Relaxed structures: amorphous Si77Ba23 oxide

A learned potential made each cell by melting and quenching, and DFT then relaxed it at 0 K.

A cell of the glass, with its volume free (Ba8O64Si28), relaxed in r2SCAN+rVV10:
100
Lattice="11.5179 0 0 0 11.5179 0 0 0 11.5179" pbc="T T T"
Ba 2.108 1.337 0.022
O 1.957 7.647 0.08
O 10.844 7.683 0.347
Si 0.708 8.546 0.584
O 2.001 5.123 0.843
Ba 8.35 9.383 0.792
O 0.213 3.063 0.916
O 6.559 0.099 0.97
Si 9.985 6.406 1.009
O 4.696 4.19 1.292
O 5.739 8.706 1.334
Si 0.74 4.408 1.573
O 11.071 5.504 1.8
O 8.869 7.013 1.942
O 8.917 0.515 2.003
O 1.102 0.236 2.069
O 0.964 9.018 2.117
Si 7.364 0.574 2.308
Si 5.011 4.952 2.674
O 4.856 6.543 2.704
Si 5.304 8.102 2.726
O 6.817 2.025 2.765
Si 1.035 10.445 2.946
O 1.31 4.087 3.098
O 6.544 4.67 3.094
Ba 10.753 1.86 3.325
O 6.862 10.93 3.366
O 4.077 8.878 3.463
Si 7.317 3.318 3.614
O 8.858 3.662 3.602
O 3.951 4.236 3.68
O 8.874 9.307 3.848
O 6.539 8.268 3.852
O 11.191 10.47 3.862
Si 2.449 4.594 4.124
O 2.185 10.474 4.107
Si 7.315 9.646 4.21
O 2.435 6.213 4.369
Ba 8.749 6.261 4.361
Si 3.393 9.614 4.718
Si 10.228 9.538 4.768
O 6.641 3.136 5.091
O 10.7 8.134 5.318
O 2.137 3.909 5.561
O 4.431 10.492 5.575
Si 2.979 6.903 5.735
O 2.727 8.485 5.724
O 7.982 1.05 5.841
O 11.004 2.476 5.798
O 7.296 9.99 5.792
O 4.563 6.617 6.034
O 9.828 10.64 5.962
Si 6.744 2.048 6.257
Si 8.337 11.088 6.402
O 5.393 1.236 6.49
O 9.155 4.374 6.64
O 6.812 5.472 6.877
O 2.111 6.188 6.935
Si 4.487 11.455 6.92
Si 10.482 3.385 6.992
Si 1.687 4.581 6.959
O 0.104 4.619 7.224
Ba 0.609 0.527 7.309
Si 5.471 6.273 7.334
O 3.062 0.249 7.482
O 7.114 2.906 7.606
Si 7.819 4.368 7.562
Ba 11.091 7.552 7.801
O 8.606 7.858 7.914
O 5.461 10.695 8.037
O 8.156 11.146 7.993
O 2.517 3.809 8.126
O 5.924 7.591 8.167
O 10.239 2.587 8.343
O 4.61 5.377 8.348
O 11.459 9.838 8.648
Si 7.377 7.969 8.869
Si 6.833 10.853 8.866
O 8.198 4.807 9.07
Si 3.409 4.69 9.169
O 7.021 9.412 9.618
O 2.289 5.68 9.828
O 6.794 0.495 9.973
O 0.298 0.6 9.956
Si 11.242 10.587 10.057
O 4.126 3.755 10.283
O 7.51 7.087 10.259
Si 7.908 5.535 10.485
Ba 9.592 1.814 10.653
Ba 4.407 8.927 10.72
O 9.75 10.663 10.652
O 4.344 0.091 11.048
O 6.671 4.753 11.145
Si 5.764 0.756 11.237
O 0.738 9.846 11.167
O 9.306 5.492 11.319
O 4.233 6.437 11.32
O 5.879 2.35 11.437
Si 5.342 3.866 11.384
Si 2.682 6.197 11.358

A cell of the glass, with its volume free (Ba9O65Si28), relaxed in r2SCAN+rVV10:
102
Lattice="11.6141 0 0 0 11.6141 0 0 0 11.6141" pbc="T T T"
Si 5.28 7.653 0.247
O 6.133 9.031 0.431
Si 0.806 2.494 0.527
Si 2.213 7.665 0.592
O 2.104 3.501 0.671
O 1.457 10.822 0.692
O 6.255 6.516 0.83
Si 6.68 4.926 0.879
O 10.728 9.566 0.87
Si 5.679 0.75 1
O 4.416 1.805 0.955
O 2.013 6.092 1.023
O 3.836 7.884 0.956
O 8.109 4.837 1.533
Ba 9.201 7.141 1.459
Si 0.54 9.842 1.635
O 5.48 4.257 1.747
O 5.097 11.02 1.725
O 1.464 8.512 1.818
O 0.39 1.858 1.909
Si 6.12 9.731 1.944
O 6.543 1.76 1.993
Ba 9.344 2.544 2.061
Si 5.161 2.748 2.163
O 7.58 10.435 2.175
Ba 2.528 0.835 2.892
O 0.263 10.6 3.031
O 5.802 8.725 3.107
O 9.588 11.573 3.378
O 4.407 2.636 3.524
O 10.772 8.554 3.62
Si 8.11 10.883 3.657
Ba 3.489 8.289 3.968
Si 10.491 10.228 3.994
O 6.961 0.104 4.41
O 9.722 3.775 4.355
O 0.682 6.529 4.461
O 8.795 9.661 4.483
O 9.608 6.455 4.656
Si 10.949 7.375 4.738
O 3.18 5.63 4.776
O 3.204 10.734 4.822
Si 9.02 4.942 5.196
O 7.437 5.114 5.35
O 2.283 1.565 5.421
Si 1.83 5.965 5.542
O 11.025 10.652 5.509
Ba 4.99 4.007 5.582
Si 3.277 0.367 5.834
Si 6.301 0.201 5.923
O 4.843 0.957 5.903
Ba 0.054 2.799 5.907
Ba 7.314 7.937 6.07
O 11.119 8.14 6.165
O 2.152 7.424 6.38
O 4.821 7.657 6.481
O 7.263 1.334 6.649
O 1.189 4.934 6.566
O 9.735 4.803 6.71
O 6.276 10.422 6.661
Si 11.034 9.649 6.785
Si 3.482 7.673 7.294
O 2.935 11.548 7.394
O 0.761 9.914 7.68
O 9.76 9.706 7.762
O 9.068 2.685 7.988
Si 7.703 1.817 8.11
O 3.217 9.069 8.133
Si 9.334 4.318 8.184
O 9.62 7.098 8.203
Si 2.23 10.36 8.195
O 3.314 6.516 8.457
O 6.526 2.778 8.736
Ba 0.476 6.908 8.664
Si 9.087 8.478 8.739
O 7.51 8.648 8.721
O 5.408 5.112 8.795
O 8.008 4.925 8.865
O 7.836 0.539 9.111
Ba 5.683 10.136 9.111
O 10.621 4.407 9.151
Si 6.651 4.254 9.407
Si 4.34 6.032 9.591
O 2.216 10.894 9.732
O 9.767 8.783 10.233
O 5.038 7.356 10.269
O 1.094 4.96 10.394
O 11.294 11.012 10.361
Si 11.088 4.688 10.697
Si 7.999 0.706 10.756
O 3.652 5.164 10.767
O 1.742 8.022 10.76
Si 1.169 11.45 10.823
O 1.27 1.432 10.973
O 6.53 4.312 10.995
Si 10.135 10.115 11.043
O 6.419 0.358 11.239
O 8.526 2.074 11.254
O 8.816 10.996 11.254
O 10.432 5.944 11.359
Si 2.244 4.925 11.545
O 11.123 3.333 11.593

A cell of the glass, with its volume free (Ba8O64Si28), relaxed in r2SCAN+rVV10:
100
Lattice="11.5705 0 0 0 11.5705 0 0 0 11.5705" pbc="T T T"
O 6.09 2.43 0.036
Si 2.015 4.742 0.014
O 2.924 6.088 0.153
Si 4.109 10.165 0.31
O 3.149 11.414 0.329
O 2.69 3.355 0.372
Si 9.316 6.97 0.405
O 3.291 8.74 0.421
O 10.22 8.23 0.569
Ba 7.836 9.856 0.668
O 9.7 5.438 0.818
O 0.728 5.059 0.981
O 11.418 11.479 0.983
O 7.924 7.195 1.356
O 10.629 3.032 1.52
Si 5.942 2.574 1.623
Si 10.884 4.59 1.584
O 5.2 10.366 1.569
O 8.971 0.211 1.903
Ba 1.676 1.456 1.886
O 5.183 4.077 1.946
O 4.913 1.428 2.247
O 7.361 2.619 2.33
Si 10.502 11.406 2.306
Si 4.957 11.467 2.759
O 10.432 9.844 2.894
Si 7.691 6.912 2.953
O 7.108 5.412 3.131
O 10.741 5.011 3.192
O 1.532 9.554 3.167
Si 5.58 4.85 3.315
O 0.011 7.496 3.304
O 6.563 7.988 3.405
O 3.483 11.209 3.441
O 11.151 0.75 3.468
Si 0.042 9.078 3.635
O 4.713 6.171 3.708
O 9.053 7.006 3.789
O 6.112 11.162 3.835
Ba 9.293 2.37 3.851
Si 10.571 6.434 3.945
O 3.997 8.662 3.905
Si 2.88 9.818 4.028
Si 5.193 7.644 4.252
O 5.448 3.776 4.474
O 11.444 9.257 5.275
Si 6.096 11.479 5.448
O 10.921 6.335 5.508
O 5.393 1.403 5.565
O 2.366 9.935 5.559
Si 5.857 2.907 5.742
O 5.643 7.666 5.801
O 7.486 2.913 5.916
O 4.84 10.591 6.065
O 7.507 11.332 6.097
O 9.34 4.554 6.404
Si 1.015 9.557 6.379
Si 10.385 5.706 6.875
O 5.216 3.644 7.016
Si 8.431 3.431 7.133
O 2.907 0.606 7.291
O 1.323 8.265 7.335
O 0.587 10.827 7.296
Si 5.415 7.478 7.409
Si 4.021 10.982 7.408
O 9.452 2.257 7.547
O 3.81 7.244 7.56
O 0.09 5.085 7.675
O 0.478 1.821 7.783
O 6.145 6.093 7.817
O 9.538 6.706 7.828
Ba 9.232 10.652 7.768
Si 1.424 0.496 8.055
O 3.266 9.733 8.129
Si 5.897 4.522 8.207
Si 2.706 8.214 8.206
O 5.941 8.783 8.239
O 7.48 3.953 8.336
O 5.202 11.366 8.487
Si 10.681 2.067 8.656
O 10.296 8.79 9.247
Si 0.099 4.857 9.295
Si 9.888 7.274 9.335
Si 5.992 10.105 9.251
O 10.757 3.492 9.508
O 5.084 4.257 9.517
O 1.679 0.291 9.586
O 10.212 0.853 9.555
O 2.436 7.804 9.746
O 7.48 10.458 9.675
O 11.024 6.211 9.906
O 1.524 4.648 9.994
Ba 3.9 1.912 10.147
O 8.664 6.925 10.437
O 5.001 7.236 10.583
O 5.135 9.989 10.631
Ba 0.599 9.829 10.893
Si 3.498 7.423 10.996
Ba 6.314 5.349 11.341
Ba 8.886 1.962 11.563

A cell of the glass, with its volume free (Ba8O64Si28), relaxed in r2SCAN+rVV10:
100
Lattice="11.6007 0 0 0 11.6007 0 0 0 11.6007" pbc="T T T"
O 10.271 3.096 0.053
Si 9.824 4.645 0.248
Si 3.478 9.961 0.274
O 4.543 11.24 0.261
O 5.018 2.299 0.556
O 0.442 1.282 0.737
Ba 11.311 8.336 0.738
O 4.236 8.724 0.925
O 7.186 0.143 1.007
O 2.145 10.364 1.109
Si 4.283 0.98 1.19
O 2.718 1.191 1.228
Si 1.389 0.204 1.602
O 9.221 4.705 1.755
O 11.557 10.767 1.796
O 7.251 7.99 2.264
Ba 4.818 6.573 2.375
Si 7.691 0.239 2.508
O 9.307 0.411 2.531
O 9.6 9.375 2.641
O 4.805 0.735 2.709
Si 10.354 10.832 2.833
Si 8.088 8.962 3.19
O 1.573 0.388 3.26
Si 9.356 4.515 3.338
O 7.306 10.427 3.305
O 7.14 1.494 3.381
O 10.155 3.185 3.828
O 7.86 4.459 3.948
O 3.482 5.003 3.92
Si 5.613 1.467 3.96
O 10.181 5.789 3.955
O 5.127 2.976 4.186
Ba 4.492 10.002 4.229
O 10.931 11.066 4.335
O 3.471 7.651 4.435
Si 0.712 0.287 4.615
O 0.977 6.526 4.703
O 8.42 8.463 4.702
Si 4.439 4.257 4.892
O 0.406 1.79 5.142
O 5.389 0.561 5.228
Si 11.225 5.846 5.198
Si 10.868 2.893 5.268
O 5.774 5.191 5.303
Si 7.242 4.562 5.441
Si 2.309 7.185 5.4
O 1.536 11.12 5.743
O 11.464 4.333 5.774
O 6.128 8.864 5.934
Si 7.696 8.99 6.053
O 1.692 8.501 6.151
O 7.273 3.153 6.288
O 8.229 5.532 6.271
O 9.795 2.391 6.375
O 3.903 3.855 6.421
O 10.577 6.674 6.48
O 8.208 10.46 6.517
O 2.65 6.195 6.726
Si 2.084 9.97 6.731
O 3.663 10.171 6.831
Si 9.068 6.609 7.097
Si 8.439 2.494 7.222
O 8.29 7.992 7.249
Si 3.268 4.891 7.49
Ba 4.812 0.89 7.649
O 7.964 1.09 7.857
Si 8.157 11.035 8.035
Ba 4.96 8.447 8.08
O 1.376 10.002 8.169
O 2.1 4.11 8.338
O 2.53 1.44 8.475
O 8.703 3.431 8.548
O 4.277 5.564 8.594
O 9.261 5.998 8.62
O 9.621 10.768 8.707
O 6.754 5.157 8.93
O 6.896 10.554 8.909
Ba 0.342 5.915 9.096
Si 8.279 4.838 9.243
Si 2.08 2.685 9.287
O 5.527 2.491 9.605
Si 1.44 9.565 9.706
Si 5.445 5.686 9.775
O 0.564 2.661 9.947
O 1.053 8.044 10.038
O 5.679 7.176 10.237
Si 10.269 10.814 10.212
O 2.966 9.823 10.296
O 0.27 10.494 10.375
O 10.211 0.844 10.518
O 3.042 3.128 10.539
Ba 7.672 1.772 10.845
Si 4.639 3.107 10.77
O 8.499 4.704 10.838
O 5.088 4.686 11.021
Si 11.282 1.937 11.125
O 9.469 9.829 11.174
O 10.863 5.774 11.466
Ba 6.854 9.319 11.488

A cell of the glass, with its volume free (Ba9O65Si28), relaxed in r2SCAN+rVV10:
102
Lattice="11.7005 0 0 0 11.7005 0 0 0 11.7005" pbc="T T T"
O 10.127 7.242 0.163
O 0.983 8.377 0.162
O 6.558 10.286 0.166
Ba 6.739 5.159 0.339
Si 1.711 4.843 0.636
O 0.119 5.18 0.629
O 2.553 6.219 0.603
Si 2.431 7.802 0.677
O 9.332 9.58 1.182
Si 9.262 7.919 1.384
O 7.785 7.36 1.491
O 1.997 4.095 1.999
O 2.564 10.896 2.069
O 2.648 8.305 2.184
O 7.194 0.803 2.292
O 6.795 3.494 2.284
O 3.205 1.882 2.4
Ba 6.949 9.989 2.649
O 10.111 7.702 2.766
Si 1.972 9.597 2.902
O 0.365 9.47 2.955
Si 3.058 0.414 3.061
Si 7.195 2.168 3.117
Si 2.856 3.347 3.133
O 4.488 0.006 3.708
O 8.66 2.519 3.798
Si 10.875 8.702 3.769
O 3.999 4.135 3.86
O 1.776 0.438 4.062
O 11.119 1.702 4.185
O 1.707 2.98 4.278
O 9.778 9.815 4.297
O 2.535 9.659 4.391
O 6.26 1.898 4.467
Ba 6.172 5.344 4.513
Si 0.932 1.64 4.71
O 6.209 8.517 4.714
Si 9.681 1.972 4.884
Si 5.27 0.73 5.004
O 11.433 7.847 5.026
O 9.221 0.527 5.522
O 6.127 11.101 5.604
O 1.311 5.668 5.734
Si 9.852 10.707 5.68
Si 5.763 9.493 5.866
O 11.452 10.909 5.922
O 4.22 1.332 6.022
O 8.413 5.466 6.033
Si 0.786 7.093 6.049
Si 2.638 9.558 5.986
O 9.859 3.077 6.075
O 0.998 1.458 6.334
O 4.199 9.552 6.307
O 1.946 8.188 6.413
Ba 2.817 3.775 6.516
Si 8.884 4.17 6.813
O 4.988 5.122 6.768
O 9.149 10.016 6.918
O 2.088 10.793 6.906
Si 0.695 11.665 7.019
O 7.636 3.202 7.308
O 6.334 8.905 7.328
O 11.637 7.109 7.507
Ba 8.872 7.615 7.559
Ba 4.385 0.314 8.306
O 9.54 4.668 8.26
Si 4.995 5.391 8.324
O 0.098 0.127 8.468
Ba 9.046 0.479 8.596
O 4.919 6.972 8.66
Si 5.547 8.438 8.671
Si 6.883 3.329 8.75
O 5.841 2.201 8.974
O 6.407 4.89 9.023
Si 0.495 7.373 8.99
O 4.233 9.371 9.031
O 3.755 4.622 9.071
O 2.094 7.655 9.177
O 6.729 11.134 9.38
O 11.439 8.717 9.531
O 3.081 2.081 9.679
O 10.647 2.664 9.656
Si 9.586 3.81 9.67
O 6.667 8.474 9.833
O 8.072 3.16 9.905
O 11.692 6.176 9.944
Si 2.97 8.845 9.882
O 1.914 10.087 10.173
Si 3.561 3.491 10.307
O 8.803 9.797 10.358
Si 7.128 9.974 10.418
Ba 0.78 1.395 10.654
Si 0.485 9.478 10.755
O 9.611 4.914 10.891
O 2.108 3.955 11.053
O 4.779 3.597 11.333
Si 10.829 5.915 11.298
O 3.539 8.364 11.324
O 11.221 10.592 11.36
O 9.117 0.408 11.513
Ba 6.493 1.302 11.618
Si 9.552 10.599 11.603

A cell of the glass, with its volume free (Ba8O64Si28), relaxed in r2SCAN+rVV10:
100
Lattice="11.5929 0 0 0 11.5929 0 0 0 11.5929" pbc="T T T"
O 0.649 3.58 0.022
O 5.674 4.415 0.174
Si 0.126 11.137 0.434
Si 8.688 6.438 0.487
O 5.003 7.749 0.512
Si 7.81 0.626 0.81
O 7.548 7.57 0.826
O 0.489 1.056 0.879
O 6.345 1.408 0.927
O 2.892 6.072 0.877
O 7.575 10.675 0.972
O 8.142 5.021 1.06
O 10.033 6.969 1.135
Ba 4.87 10.575 1.225
Si 0.457 2.594 1.291
Si 6.571 4.718 1.428
O 11.267 10.158 1.587
Si 6.152 7.514 1.673
O 4.24 2.519 1.923
O 10.647 2.885 2.021
O 8.642 1.203 2.111
Si 5.806 2.185 2.244
O 1.661 2.937 2.281
O 6.028 6.024 2.301
Si 2.716 6.096 2.543
Ba 9.12 9.119 2.51
O 6.617 3.52 2.564
O 1.088 6.082 2.759
O 6.137 8.651 2.782
O 2.904 11.462 2.768
Si 3.103 3.131 2.919
Si 9.762 1.928 2.986
O 3.356 7.438 3.083
O 3.334 4.712 3.187
Ba 1.42 9.317 3.343
O 5.887 1.116 3.471
O 10.702 0.741 3.676
O 11.048 7.766 4.007
Si 0.116 6.33 4.109
Si 2.915 0.575 4.181
O 9.277 2.847 4.234
O 3.171 2.214 4.266
O 10.738 5.046 4.25
O 1.462 0.331 4.927
Si 5.646 0.531 4.955
Si 0.03 1.095 4.981
O 0.209 2.713 4.988
Ba 4.925 8.007 4.999
O 4.146 11.488 5.042
Si 10.406 3.702 5.096
O 6.705 10.884 5.189
O 1.188 6.225 5.406
O 2.483 8.56 5.695
O 5.826 1.624 6.122
O 10.869 0.639 6.328
Si 1.669 7.433 6.446
O 10.177 3.856 6.634
O 8.969 10.428 6.555
Si 7.356 10.478 6.641
O 6.695 9.026 6.986
Ba 1.556 3.976 7.172
O 0.294 7.84 7.212
Si 10.122 11.262 7.365
O 2.561 6.67 7.602
Si 5.88 1.202 7.724
O 6.97 11.562 7.746
O 8.3 6.154 7.873
O 5.108 7.23 7.927
O 11.188 10.229 7.966
O 4.459 0.416 8.055
O 4.026 4.634 8.173
Si 3.912 6.182 8.417
Si 6.076 8.459 8.421
Si 11.272 8.687 8.417
O 9.485 0.524 8.583
Ba 8.586 3.813 8.568
O 6.272 2.386 8.669
O 9.872 8.121 8.934
Si 8.58 7.113 9.069
O 5.258 9.643 9.118
O 2.787 10.099 9.087
O 1.66 2.546 9.337
O 11.577 4.613 9.328
Si 4.222 10.91 9.253
O 7.28 8.066 9.4
O 0.694 8.609 9.708
Si 0.381 3.211 10.002
O 3.724 6.476 10.024
Si 9.811 0.867 10.141
O 10.614 2.268 10.074
Ba 4.282 2.855 10.302
Si 1.934 9.487 10.302
O 8.885 6.257 10.458
O 4.344 0.054 10.643
O 10.609 11.248 10.826
O 8.468 1.158 11.001
Ba 0.301 6.303 11.264
O 2.68 8.435 11.321
O 1.491 10.641 11.306
Si 3.659 7.13 11.48
